Relaxed point defects in Cu2CdSiTe2S2 (Fmm2)

Each is one defect in a periodic cell, named by the atoms that it adds and removes. Nearby atoms may have rearranged, and its site needn't be the most stable one. Unless it was free, the lattice is the bulk crystal's, which may come from another functional.

Te in place of one Cd atom (Cd5Cu12S12Si6Te13, charge +2), loosely relaxed in r2SCAN:
48
Lattice="-4.0979 8.2659 5.5021 -4.0979 8.2659 -5.5021 -8.1957 -8.2659 0" pbc="T T T"
Te -4.196 8.201 -3.495
Si -12.293 4.128 -3.286
Cd -8.235 4.122 -3.253
Si -4.079 4.135 -3.274
Si -8.068 -0.008 -3.178
Si -8.367 8.271 -3.162
Te -8.178 -1.926 -1.567
Te -8.189 1.912 -1.59
Te -12.258 2.136 -1.634
Te -4.083 6.106 -1.602
Te -8.175 6.331 -1.583
Te -8.176 10.181 -1.572
Te -4.125 2.331 -1.521
Te -12.246 5.903 -1.518
Cu -6.098 10.323 -0.064
Cu -10.241 -2.037 -0.028
Cu -6.16 -2.048 -0.016
Cu -2.038 -1.995 -0.024
Cu -10.242 2.059 -0.01
Cu -6.212 2.076 0.009
Cu -2.067 2.066 -0.04
Cu -14.301 6.244 -0.014
Cu -10.183 6.195 0.003
Cu -6.14 6.271 -0.013
Cu -10.18 10.348 0.01
S -2.598 0.027 0.943
S -6.444 -4.156 0.955
S -9.99 -4.126 1.019
S -10.551 0 1.023
S -9.959 4.109 1.044
S -6.447 4.167 0.984
S -13.862 8.27 0.998
S -10.435 8.251 1.01
S -9.945 12.437 1.018
S -6.404 12.39 0.975
S -5.994 0.003 1.053
S -5.845 8.296 1.059
Cd -12.296 4.11 2.309
Si -8.187 4.128 2.309
Cd -4.175 4.137 2.291
Cd -8.172 8.314 2.343
Si -4.099 8.267 2.338
Cd -8.291 -0.054 2.375
Te -8.205 6.035 3.94
Te -12.281 1.892 3.97
Te -8.12 2.219 3.958
Te -4.063 6.341 3.951
Cu -10.189 2.051 5.443

Cu in place of one S atom (Cd6Cu13S11Si6Te12, charge +1), loosely relaxed in r2SCAN:
48
Lattice="-4.0979 8.2659 5.5021 -4.0979 8.2659 -5.5021 -8.1957 -8.2659 0" pbc="T T T"
Cu -6.208 6.204 -5.445
Cd -12.204 -0.027 -3.497
Si -8.276 0 -3.354
Si -4.086 4.104 -3.177
Si -12.338 4.157 -3.156
Cd -8.169 4.158 -3.156
Si -8.245 8.266 -3.164
Te -12.249 2.132 -1.672
Te -4.058 6.095 -1.661
Te -8.188 -1.861 -1.621
Te -8.227 1.874 -1.648
Te -4.117 2.229 -1.511
Te -12.275 6.047 -1.465
Te -8.16 6.368 -1.511
Te -8.18 10.172 -1.55
Cu -6.194 -5.78 -0.205
Cu -14.405 5.814 -0.168
Cu -10.228 -2.028 -0.089
Cu -10.239 2.078 -0.051
Cu -6.072 10.249 -0.08
Cu -6.154 -1.961 -0.037
Cu -6.222 2.054 -0.034
Cu -10.199 6.198 0.032
Cu -6.061 6.204 -0.005
Cu -10.18 10.312 0.037
Cu -2.13 2.13 0.083
Cu -14.002 8.294 0.485
S -9.97 -4.062 1.048
S -10.502 0.004 1.018
S -2.433 0.009 1.014
S -6.472 4.113 1.006
S -10.49 8.25 1.019
S -9.925 12.397 1.049
S -6.452 -3.962 1.105
S -5.926 0.032 1.087
S -9.974 4.098 1.062
S -5.796 8.241 1.091
S -6.377 12.23 1.082
Si -12.23 -0.024 2.336
Cd -8.245 -0.012 2.326
Si -8.22 4.129 2.324
Cd -4.134 4.106 2.271
Cd -8.185 8.282 2.314
Cd -12.251 4.107 2.398
Te -8.199 6.034 3.943
Te -8.149 2.207 4.018
Te -4.14 6.332 3.995
Te -12.342 1.838 4.055

Cu in place of one S atom (Cd6Cu13S11Si6Te12, charge -1), loosely relaxed in r2SCAN:
48
Lattice="-4.0979 8.2659 5.5021 -4.0979 8.2659 -5.5021 -8.1957 -8.2659 0" pbc="T T T"
Cu -6.214 6.211 -5.414
S -5.88 4.129 -4.422
S -10.596 4.171 -4.356
Cd -11.829 0.213 -3.866
Si -7.967 -0.078 -3.411
Si -8.241 8.269 -3.199
Cd -8.223 4.086 -3.133
Si -12.344 4.153 -3.061
Si -4.144 4.186 -3.14
Te -4.072 6.257 -1.745
Te -8.135 -1.9 -1.589
Te -8.215 1.795 -1.648
Te -12.321 2.116 -1.607
Te -8.152 6.346 -1.569
Te -8.238 10.213 -1.625
Te -4.133 2.33 -1.425
Te -12.309 6.091 -1.353
Cu -14.54 5.903 -0.174
Cu -10.265 -2.038 -0.112
Cu -10.265 2.091 -0.068
Cu -6.044 6.131 -0.064
Cu -6.171 10.259 -0.087
Cu -6.469 -6.123 0.027
Cu -6.194 -2.069 0.045
Cu -6.277 1.999 -0.007
Cu -10.139 6.217 0.041
Cu -10.213 10.316 0.012
Cu -2.065 2.117 0.09
Cu -13.655 8.202 0.502
S -10.503 -0.004 1.018
S -2.413 0.021 1.037
S -6.517 4.075 1.04
S -5.825 8.219 1.014
S -6.515 12.282 1.027
S -9.938 -4.049 1.075
S -5.966 -0.026 1.107
S -9.952 4.096 1.061
S -10.101 8.265 1.096
Cd -4.137 4.148 2.182
Cd -12.351 4.233 2.205
Si -12.276 0.025 2.284
Cd -8.267 0.023 2.392
Si -8.245 4.095 2.39
Cd -7.968 8.322 2.486
Te -12.436 1.989 3.808
Te -4.228 6.349 3.887
Te -8.224 5.998 4.018
Te -8.312 2.175 4.17

Cu in place of one Te atom (Cd6Cu13S12Si6Te11, charge -1), loosely relaxed in r2SCAN:
48
Lattice="-4.0979 8.2659 5.5021 -4.0979 8.2659 -5.5021 -8.1957 -8.2659 0" pbc="T T T"
Cu -6.125 6.279 -5.414
S -10.048 0.152 -4.38
S -6.021 4.19 -4.358
S -6.34 8.357 -4.414
Si -12.3 3.75 -3.588
Si -4.196 4.285 -3.189
Si -8.116 8.318 -3.168
Si -8.278 0.035 -3.13
Cd -8.383 4.101 -3.122
Cd -12.299 0.78 -2.807
Te -8.166 -2.087 -1.831
Te -4.185 6.292 -1.674
Te -4.228 2.335 -1.531
Cu -12.259 3.113 -1.462
Te -8.239 6.391 -1.545
Te -8.548 1.883 -1.399
Te -7.848 10.163 -1.413
Te -12.261 5.707 -1.335
Cu -10.983 1.382 -0.361
Cu -10.216 -2.071 -0.303
Cu -5.39 9.715 -0.326
Cu -6.205 -1.873 -0.198
Cu -2.057 2.079 -0.14
Cu -6.319 2.057 -0.004
Cu -6.144 6.093 -0.048
Cu -10.119 10.467 -0.034
Cu -14.278 6.356 0.165
Cu -10.225 6.415 0.153
S -10.009 -4.092 0.85
S -6.429 -4.043 0.796
S -6.627 12.519 1.034
S -10.52 -0.263 1.126
S -5.845 0.031 1.104
S -6.284 4.102 1.098
S -9.731 4.358 1.08
S -5.871 8.066 1.149
S -10.577 8.445 1.098
Cd -12.232 3.283 1.237
Si -8.075 4.178 2.343
Cd -8.165 -0.265 2.431
Cd -3.994 4.111 2.383
Si -4.1 8.106 2.4
Cd -8.265 8.328 2.376
Te -12.285 1.952 3.763
Te -8.062 2.151 3.896
Te -8.098 6.075 3.998
Te -4.034 6.299 4.095
Cu -10.217 2.118 5.354

Cu in place of one Te atom (Cd6Cu13S12Si6Te11, charge -3), loosely relaxed in r2SCAN:
48
Lattice="-4.0979 8.2659 5.5021 -4.0979 8.2659 -5.5021 -8.1957 -8.2659 0" pbc="T T T"
Cu -6.136 6.233 -5.387
S -10.016 0.141 -4.428
S -6.341 8.334 -4.437
S -6.045 4.166 -4.322
Si -12.265 4.106 -3.215
Si -4.187 4.208 -3.196
Si -8.097 8.336 -3.172
Si -8.295 0.043 -3.131
Cd -8.446 4.097 -3.116
Cd -12.319 0.422 -2.779
Te -8.155 -2.064 -1.808
Cu -12.155 2.662 -1.624
Te -12.296 6.132 -1.593
Te -4.129 6.081 -1.602
Te -4.191 2.273 -1.539
Te -8.226 6.401 -1.543
Te -8.598 1.883 -1.377
Te -7.814 10.167 -1.407
Cu -11.027 1.067 -0.412
Cu -5.361 9.478 -0.425
Cu -10.16 -2.163 -0.221
Cu -6.226 -1.881 -0.126
Cu -2.018 2.099 -0.104
Cu -10.082 10.466 -0.061
Cu -6.34 2.098 -0.033
Cu -6.14 6.087 -0.047
Cu -10.3 6.441 0.047
Cu -14.277 6.334 0.103
S -6.462 -3.975 0.892
S -9.943 -4.112 0.976
Cd -12.208 3.163 0.963
S -6.642 12.518 1.007
S -5.798 0.083 1.093
S -6.267 4.113 1.125
S -9.729 4.44 1.065
S -10.602 8.458 1.082
S -10.539 -0.347 1.192
S -5.901 8.028 1.189
Si -8.082 4.317 2.329
Cd -8.297 8.341 2.328
Cd -8.177 0.123 2.373
Cd -3.925 4.134 2.386
Si -4.125 8.144 2.441
Te -12.284 2.027 3.744
Te -8.106 2.369 3.96
Te -8.12 6.163 4.023
Te -4.073 6.309 4.119
Cu -10.274 2.179 5.423

Cu in place of one Te atom (Cd6Cu13S12Si6Te11, charge -2, atomic moments summing to 0.6 μB), loosely relaxed in r2SCAN:
48
Lattice="-4.0979 8.2659 5.5021 -4.0979 8.2659 -5.5021 -8.1957 -8.2659 0" pbc="T T T"
Cu -6.103 6.288 -5.399
S -10.045 0.163 -4.376
S -6.04 4.189 -4.355
S -6.321 8.366 -4.405
Si -12.305 3.713 -3.598
Si -4.216 4.266 -3.179
Si -8.096 8.319 -3.159
Si -8.285 0.05 -3.121
Cd -8.411 4.089 -3.132
Cd -12.292 0.738 -2.746
Te -8.163 -2.075 -1.83
Te -4.182 6.231 -1.671
Te -4.217 2.297 -1.557
Cu -12.249 3.086 -1.465
Te -8.242 6.376 -1.543
Te -8.558 1.895 -1.373
Te -12.277 5.721 -1.374
Te -7.829 10.176 -1.407
Cu -11.012 1.333 -0.386
Cu -5.366 9.665 -0.363
Cu -10.213 -2.066 -0.304
Cu -6.208 -1.85 -0.188
Cu -2.054 2.087 -0.139
Cu -6.302 2.071 -0.011
Cu -6.141 6.098 -0.047
Cu -10.117 10.47 -0.046
Cu -10.255 6.417 0.144
Cu -14.28 6.363 0.168
S -10.014 -4.078 0.835
S -6.438 -4.015 0.787
S -6.655 12.536 1.04
S -10.54 -0.265 1.126
S -5.812 0.052 1.112
S -6.26 4.109 1.109
S -9.71 4.379 1.096
S -10.597 8.452 1.095
Cd -12.248 3.266 1.201
S -5.884 8.074 1.154
Si -8.055 4.204 2.348
Cd -8.169 -0.264 2.439
Cd -3.959 4.111 2.381
Si -4.112 8.124 2.404
Cd -8.279 8.302 2.352
Te -12.283 1.968 3.775
Te -8.071 2.176 3.894
Te -8.086 6.085 4.017
Te -4.03 6.297 4.087
Cu -10.217 2.134 5.366

Cu in place of one Cd atom (Cd5Cu13S12Si6Te12, charge -1), loosely relaxed in r2SCAN:
48
Lattice="-4.0979 8.2659 5.5021 -4.0979 8.2659 -5.5021 -8.1957 -8.2659 0" pbc="T T T"
Cu -10.274 2.032 -5.501
S -10.099 0.013 -4.351
S -6.29 8.255 -4.403
Si -8.28 -0.001 -3.205
Si -12.3 4.068 -3.182
Cd -8.223 4.132 -3.217
Si -4.087 4.201 -3.183
Si -8.106 8.263 -3.198
Cu -4.235 8.264 -3.222
Te -12.284 2.054 -1.684
Te -4.083 6.193 -1.691
Te -8.174 -1.924 -1.563
Te -8.188 1.9 -1.564
Te -4.047 2.263 -1.551
Te -12.305 6.001 -1.574
Te -8.173 6.347 -1.552
Te -8.19 10.179 -1.579
Cu -10.288 -2.064 -0.073
Cu -10.295 2.081 -0.069
Cu -6.076 6.221 -0.07
Cu -6.105 10.35 -0.081
Cu -6.123 -2.051 -0.022
Cu -2.022 -2.028 -0.006
Cu -2.01 2.045 0.022
Cu -6.124 2.064 -0.041
Cu -10.259 6.204 -0.042
Cu -14.342 6.273 0.013
Cu -10.24 10.343 -0.022
S -9.949 -4.128 1.024
S -6.443 -4.145 1.002
S -10.532 -0.01 1
S -5.787 0.001 1.045
S -9.955 4.13 1.027
S -6.439 4.128 0.989
S -10.597 8.257 1.001
S -5.86 8.273 1.037
S -9.95 12.404 1.043
S -6.445 12.403 0.978
Cd -8.189 -0.029 2.277
Cd -12.34 4.134 2.257
Si -8.194 4.13 2.295
Cd -4.11 4.136 2.256
Cd -8.255 8.306 2.278
Si -4.096 8.262 2.293
Te -12.289 1.906 3.904
Te -8.194 2.207 3.938
Te -8.166 6.046 3.921
Te -4.07 6.343 3.921

Cu in place of one Si atom (Cd6Cu13S12Si5Te12, charge -3), loosely relaxed in r2SCAN:
48
Lattice="-4.0979 8.2659 5.5021 -4.0979 8.2659 -5.5021 -8.1957 -8.2659 0" pbc="T T T"
Cd -8.222 4.138 -3.301
Cd -4.122 8.264 -3.332
Si -8.141 0.003 -3.224
Si -4.064 4.093 -3.167
Si -12.309 4.161 -3.177
Si -8.242 8.259 -3.22
Te -8.192 10.185 -1.653
Te -8.159 -1.923 -1.632
Te -8.164 1.93 -1.631
Te -12.278 2.198 -1.591
Te -4.088 6.048 -1.6
Te -8.206 6.324 -1.615
Te -4.062 2.203 -1.505
Te -12.296 6.048 -1.532
Cu -10.215 -2.005 -0.06
Cu -6.164 6.234 -0.056
Cu -6.16 -2.032 -0.041
Cu -10.211 2.073 -0.048
Cu -6.162 2.085 -0.03
Cu -1.979 2.131 0.028
Cu -14.375 6.164 0.02
Cu -10.235 6.184 -0.024
Cu -10.193 10.313 -0.049
Cu -6.179 10.286 -0.045
Cu -10.218 14.409 -0.008
S -10.439 0.02 0.909
S -6.46 -4.094 1.017
S -5.919 0.008 1.049
S -2.408 -0.028 0.983
S -6.446 4.143 1.006
S -5.961 8.25 0.95
S -13.984 8.271 1.018
S -10.465 8.252 1.018
S -9.973 -4.051 1.085
S -9.946 4.121 1.055
S -9.926 12.332 1.074
S -6.403 12.329 1.056
Cd -8.353 -0.013 2.226
Cu -4.088 8.24 2.204
Cd -8.071 8.278 2.229
Si -8.191 4.126 2.317
Cd -12.309 3.976 2.433
Cd -4.148 4.292 2.402
Te -8.184 6.036 3.941
Te -12.298 1.808 4.006
Te -8.173 2.202 3.954
Te -4.085 6.418 4.036
Cu -10.281 2.097 5.466

Cu in place of one Si atom (Cd6Cu13S12Si5Te12, charge -2, atomic moments summing to 0.8 μB), loosely relaxed in r2SCAN:
48
Lattice="-4.0979 8.2659 5.5021 -4.0979 8.2659 -5.5021 -8.1957 -8.2659 0" pbc="T T T"
Cd -8.22 4.139 -3.285
Cd -4.128 8.263 -3.3
Si -8.134 -0.021 -3.213
Si -12.311 4.149 -3.179
Si -4.068 4.101 -3.173
Si -8.246 8.279 -3.212
Te -8.212 10.233 -1.66
Te -8.153 -1.977 -1.63
Te -8.152 1.923 -1.632
Te -12.272 2.202 -1.583
Te -4.094 6.042 -1.592
Te -8.215 6.332 -1.612
Te -4.071 2.21 -1.516
Te -12.299 6.038 -1.541
Cu -10.211 -2.022 -0.072
Cu -10.197 2.061 -0.059
Cu -6.171 6.248 -0.057
Cu -6.183 10.302 -0.076
Cu -6.147 -6.176 -0.006
Cu -6.156 -2.036 -0.03
Cu -6.159 2.098 -0.022
Cu -1.987 2.14 0.003
Cu -14.372 6.163 0.014
Cu -10.244 6.166 -0.018
Cu -10.2 10.317 -0.04
Cu -10.223 14.425 -0.006
S -10.419 0.004 0.908
S -6.466 -4.112 1.011
S -5.911 0.012 1.043
S -2.409 -0.012 0.996
S -6.447 4.158 1.008
S -10.475 8.243 1.009
S -13.984 8.255 1.042
S -5.982 8.273 0.951
S -6.407 12.335 1.045
S -9.978 -4.066 1.071
S -9.947 4.102 1.055
S -9.927 12.354 1.061
Cu -12.279 -0.013 2.184
Cd -8.326 -0.014 2.233
Cd -8.1 8.273 2.238
Si -8.192 4.127 2.322
Cd -12.305 3.937 2.391
Cd -4.149 4.328 2.37
Te -8.186 6.033 3.946
Te -12.274 1.754 4.045
Te -8.168 2.202 3.951
Te -4.089 6.485 4.055

Cd in place of one S atom (Cd7Cu12S11Si6Te12, charge +2), loosely relaxed in r2SCAN:
48
Lattice="-4.0979 8.2659 5.5021 -4.0979 8.2659 -5.5021 -8.1957 -8.2659 0" pbc="T T T"
Cu -6.198 6.211 -5.458
S -10.501 4.307 -4.381
Si -8.076 -0.019 -3.212
Cd -8.121 4.142 -3.166
Si -4.081 4.09 -3.194
Si -12.306 4.178 -3.168
Cd -4.549 8.246 -3.162
Si -8.313 8.254 -3.157
Te -8.115 -1.915 -1.577
Te -8.195 1.886 -1.603
Te -12.199 2.193 -1.627
Te -4.01 6.042 -1.626
Te -8.166 10.159 -1.554
Te -4.117 2.223 -1.528
Te -12.26 6.053 -1.472
Te -8.161 6.352 -1.524
Cu -14.439 5.615 -0.343
Cu -10.181 -2.003 -0.073
Cu -6.053 10.251 -0.082
Cu -6.068 -1.971 -0.001
Cu -10.205 2.09 -0.002
Cu -6.192 2.061 -0.019
Cu -10.195 6.201 0.033
Cu -6.055 6.218 -0.036
Cu -10.177 10.328 0.019
Cu -2.157 2.184 0.095
Cd -14.257 8.296 0.573
S -2.548 0.022 0.939
S -10.49 0.018 1.007
S -6.467 4.135 0.968
S -5.773 8.24 1.048
S -10.423 8.266 1.021
S -9.913 12.409 1.033
S -9.939 -4.045 1.05
S -5.97 0.039 1.087
S -9.959 4.117 1.065
S -6.36 12.205 1.09
Cd -4.14 4.055 2.214
Si -12.22 -0.045 2.31
Cd -8.265 -0.002 2.336
Si -8.189 4.146 2.305
Cd -8.101 8.285 2.294
Cd -12.226 4.068 2.384
Te -8.178 6.049 3.918
Te -4.177 6.295 3.938
Te -8.129 2.23 3.984
Te -12.365 1.795 4.067
Cu -10.303 2.671 5.127

Cd in place of one S atom (Cd7Cu12S11Si6Te12, charge +1, atomic moments summing to 0.6 μB), loosely relaxed in r2SCAN:
48
Lattice="-4.0979 8.2659 5.5021 -4.0979 8.2659 -5.5021 -8.1957 -8.2659 0" pbc="T T T"
Cu -6.196 6.205 -5.456
S -10.499 4.264 -4.348
Cd -4.333 8.253 -3.379
Si -7.982 -0.009 -3.25
Si -4.104 4.118 -3.162
Si -8.29 8.265 -3.159
Si -12.299 4.147 -3.131
Cd -8.124 4.132 -3.134
Te -8.128 -1.905 -1.586
Te -8.176 1.873 -1.592
Te -12.253 2.155 -1.607
Te -4.058 6.084 -1.619
Te -8.183 10.201 -1.588
Te -4.116 2.248 -1.494
Te -8.157 6.359 -1.528
Te -12.277 6.042 -1.444
Cu -14.495 5.634 -0.365
Cu -10.21 -2.027 -0.082
Cu -6.109 10.25 -0.071
Cu -6.131 -2.012 0.013
Cu -6.192 2.043 0.007
Cu -10.22 2.084 -0.038
Cu -10.189 6.204 0.031
Cu -6.076 6.181 -0.012
Cu -10.174 10.345 0.013
Cu -2.124 2.157 0.095
Cd -14.214 8.261 0.668
S -9.909 -4.056 1.05
S -10.482 0.005 1.004
S -2.522 0.014 0.959
S -6.476 4.111 1.002
S -5.783 8.236 1.032
S -10.282 8.272 1.038
S -5.962 0.008 1.095
S -9.948 4.106 1.051
S -6.419 12.229 1.072
S -9.929 12.413 1.05
Cd -4.115 4.103 2.19
Si -12.228 -0.001 2.292
Cd -12.268 4.148 2.298
Si -8.203 4.134 2.328
Cd -8.259 -0.007 2.352
Cd -8.038 8.29 2.358
Te -12.408 1.895 3.944
Te -4.207 6.324 3.889
Te -8.165 2.217 4.03
Te -8.2 6.024 3.958
Cu -10.37 2.612 5.167

Cd in place of one Te atom (Cd7Cu12S12Si6Te11, charge +2), relaxed in r2SCAN:
48
Lattice="-4.0979 8.2659 5.5021 -4.0979 8.2659 -5.5021 -8.1957 -8.2659 0" pbc="T T T"
S -5.832 4.184 -4.444
Cd -4.127 8.037 -3.47
Si -12.308 4.074 -3.305
Cd -8.226 4.253 -3.276
Si -8.229 0.045 -3.201
Si -4.1 4.145 -3.164
Si -8.185 8.313 -3.168
Te -8.37 2.011 -1.634
Te -8.048 10.265 -1.586
Te -8.142 -1.813 -1.517
Cd -12.315 2.104 -1.501
Te -4.185 2.226 -1.546
Te -12.264 5.881 -1.536
Te -4.09 6.069 -1.529
Te -8.172 6.406 -1.537
Cu -6.305 2.089 -0.064
Cu -2.12 2.125 -0.05
Cu -10.22 -2.004 -0.042
Cu -6.061 -1.969 -0.004
Cu -2.019 -2.018 -0.004
Cu -14.317 6.238 -0.048
Cu -6.135 6.244 0.004
Cu -10.232 6.263 -0.011
Cu -10.129 10.411 -0.029
Cu -10.079 2.066 0.264
Cu -6.28 10.308 0.253
S -6.452 -4.082 0.936
S -9.99 -4.089 0.981
S -2.363 0.054 0.982
S -6.471 4.144 0.987
S -14.068 8.306 0.991
S -10.58 8.306 0.991
S -10.523 0.019 1.077
S -5.858 0.068 1.083
S -9.972 4.188 1.095
S -5.82 8.277 1.06
S -6.404 12.432 1.064
Cd -4.158 4.2 2.214
Si -8.184 4.134 2.333
Cd -8.275 8.272 2.28
Cd -8.17 -0.065 2.393
Si -12.274 0.043 2.374
Cd -12.305 4.212 2.387
Te -8.153 6.055 3.938
Te -4.076 6.361 3.949
Te -12.317 1.943 3.977
Te -8.109 2.222 3.969
Cu -10.213 2.12 5.424

Cd in place of one Te atom (Cd7Cu12S12Si6Te11, charge -2), loosely relaxed in r2SCAN:
48
Lattice="-4.0979 8.2659 5.5021 -4.0979 8.2659 -5.5021 -8.1957 -8.2659 0" pbc="T T T"
Cu -6.174 6.213 -5.48
S -6.063 4.13 -4.401
Si -8.192 8.263 -3.266
Si -8.196 -0.07 -3.227
Cd -8.39 4.083 -3.154
Si -4.279 4.167 -3.185
Si -12.31 4.079 -3.133
Cd -12.265 0.303 -2.983
Te -8.176 -2.184 -1.899
Te -4.115 2.246 -1.565
Te -12.264 6.14 -1.619
Te -4.105 6.064 -1.627
Te -8.162 6.375 -1.579
Te -8.059 10.156 -1.575
Te -8.35 1.815 -1.517
Cd -12.297 2.322 -1.261
Cu -10.135 -2.083 -0.227
Cu -6.273 -2.054 -0.174
Cu -6.214 2.069 -0.085
Cu -6.094 6.167 -0.051
Cu -10.241 6.298 -0.051
Cu -10.184 10.388 -0.077
Cu -6.169 -6.14 -0.002
Cu -2.014 2.13 -0.029
Cu -14.264 6.261 -0.034
Cu -6.254 10.241 0.323
Cu -10.192 2.027 0.359
S -6.74 12.426 0.942
S -9.931 -4.055 0.975
S -6.468 -4.073 0.971
S -10.548 -0.125 1.047
S -5.883 -0.018 0.989
S -2.363 0.033 0.979
S -6.241 4.112 1.041
S -9.663 4.235 0.984
S -14.009 8.314 1.005
S -10.503 8.329 1.015
S -5.855 8.16 1.13
Cd -12.316 3.47 1.378
Cd -8.203 0.093 2.273
Si -8.007 4.209 2.301
Cd -3.944 4.159 2.287
Cd -8.24 8.296 2.3
Si -4.084 8.214 2.388
Te -12.273 1.975 3.862
Te -8.152 2.301 3.935
Te -8.167 6.072 3.946
Te -4.082 6.325 4.025

Cd in place of one Te atom (Cd7Cu12S12Si6Te11, charge +1, atomic moments summing to 0.6 μB), relaxed in r2SCAN:
48
Lattice="-4.0979 8.2659 5.5021 -4.0979 8.2659 -5.5021 -8.1957 -8.2659 0" pbc="T T T"
S -5.879 4.193 -4.44
Si -12.311 3.944 -3.368
Cd -8.277 4.216 -3.253
Cd -4.122 8.313 -3.347
Si -8.229 0.059 -3.21
Si -4.135 4.188 -3.173
Si -8.183 8.323 -3.172
Te -8.163 -1.843 -1.574
Te -8.382 1.981 -1.589
Te -4.191 2.253 -1.56
Te -4.112 6.154 -1.594
Te -8.019 10.251 -1.554
Te -12.266 5.773 -1.528
Te -8.174 6.402 -1.548
Cd -12.278 2.236 -1.339
Cu -10.246 -1.989 -0.1
Cu -6.288 2.095 -0.054
Cu -2.11 2.144 -0.083
Cu -6.113 -1.962 -0.037
Cu -2.04 -2.002 0
Cu -14.305 6.248 -0.045
Cu -6.126 6.227 -0.012
Cu -10.236 6.259 -0.014
Cu -10.134 10.425 -0.041
Cu -10.171 2.038 0.302
Cu -6.207 10.298 0.293
S -10.001 -4.066 0.923
S -6.432 -4.081 0.888
S -2.353 0.074 0.993
S -6.426 4.147 1.001
S -14.073 8.315 0.996
S -10.579 8.315 0.98
S -10.495 -0.041 1.121
S -5.861 0.059 1.076
S -9.921 4.178 1.081
S -5.836 8.232 1.11
S -6.449 12.438 1.062
Cd -4.094 4.185 2.228
Si -8.15 4.136 2.33
Cd -12.3 4.172 2.309
Cd -8.286 8.291 2.284
Cd -8.15 -0.155 2.429
Si -12.273 -0.003 2.381
Te -12.305 1.931 3.945
Te -8.098 2.195 3.935
Te -8.164 6.062 3.937
Te -4.078 6.34 3.979
Cu -10.203 2.121 5.391

Cd in place of one Te atom (Cd7Cu12S12Si6Te11, charge -1, atomic moments summing to 0.6 μB), relaxed in r2SCAN:
48
Lattice="-4.0979 8.2659 5.5021 -4.0979 8.2659 -5.5021 -8.1957 -8.2659 0" pbc="T T T"
S -6.046 4.161 -4.406
Si -12.301 3.983 -3.254
Si -8.214 -0.063 -3.216
Cd -8.369 4.096 -3.158
Si -4.275 4.216 -3.177
Si -8.186 8.27 -3.241
Cd -12.29 0.321 -3.125
Te -8.179 -2.175 -1.889
Te -4.157 2.282 -1.556
Te -12.26 5.961 -1.569
Te -4.116 6.163 -1.635
Te -8.174 6.374 -1.571
Te -8.041 10.172 -1.563
Te -8.376 1.826 -1.521
Cd -12.299 2.345 -1.218
Cu -10.145 -2.07 -0.231
Cu -6.255 -2.035 -0.184
Cu -6.247 2.068 -0.067
Cu -2.038 2.124 -0.078
Cu -2.064 -2.032 0.013
Cu -6.101 6.182 -0.047
Cu -14.28 6.273 -0.029
Cu -10.236 6.286 -0.021
Cu -10.161 10.403 -0.049
Cu -6.252 10.277 0.34
Cu -10.194 2.031 0.369
S -9.949 -4.074 0.943
S -6.447 -4.086 0.931
S -5.874 -0.015 1.003
S -2.341 0.054 0.985
S -6.256 4.125 1.028
S -9.676 4.226 1.008
S -14.045 8.324 0.999
S -10.53 8.325 1.008
S -6.716 12.457 0.98
S -10.522 -0.125 1.07
S -5.858 8.184 1.131
Cd -12.311 3.486 1.452
Cd -8.175 -0.039 2.337
Si -8.008 4.187 2.311
Cd -3.968 4.151 2.281
Cd -8.259 8.313 2.313
Si -4.081 8.208 2.384
Te -12.268 1.959 3.87
Te -8.105 2.243 3.917
Te -8.156 6.072 3.945
Te -4.078 6.319 4.013
Cu -10.219 2.122 5.435

Cd in place of one Cu atom (Cd7Cu11S12Si6Te12, charge +1), loosely relaxed in r2SCAN:
48
Lattice="-4.0979 8.2659 5.5021 -4.0979 8.2659 -5.5021 -8.1957 -8.2659 0" pbc="T T T"
S -10.512 4.269 -4.39
S -9.983 -0.154 -4.343
Si -8.165 -0.03 -3.161
Si -4.095 4.115 -3.194
Si -12.318 4.16 -3.156
Cd -8.118 4.168 -3.154
Cd -4.249 8.232 -3.151
Si -8.208 8.277 -3.196
Te -8.21 1.893 -1.582
Te -12.259 2.219 -1.568
Te -4.121 2.205 -1.565
Te -4.076 5.999 -1.556
Te -8.156 10.182 -1.587
Te -8.157 -1.931 -1.529
Te -12.309 6.056 -1.541
Te -8.195 6.393 -1.535
Cu -10.233 -2.063 -0.022
Cu -6.114 -1.999 -0.028
Cu -10.234 2.077 -0.025
Cu -6.18 2.081 -0.04
Cu -14.351 6.147 -0.015
Cu -10.263 6.193 -0.017
Cu -6.132 6.206 -0.043
Cu -10.147 10.326 0.036
Cu -6.127 10.313 -0.043
Cu -2.129 2.109 0.054
S -9.948 -4.115 1.05
S -10.549 -0.002 0.98
S -5.853 0.03 1.024
S -2.366 -0.01 0.987
S -9.952 4.123 1.022
S -6.444 4.138 0.969
S -10.545 8.25 1.002
S -5.858 8.246 1.003
S -9.945 12.405 1.031
S -6.458 12.353 0.985
Cd -8.231 -0.076 2.193
Cd -12.32 4.223 2.19
Cd -4.147 4.146 2.271
Si -8.187 4.165 2.266
Si -4.109 8.226 2.264
Cd -8.203 8.264 2.262
Te -12.503 1.935 3.798
Te -7.986 2.182 3.822
Te -8.184 6.027 3.919
Te -4.085 6.362 3.941
Cd -10.25 2.051 5.345
Cu -6.148 6.201 5.461
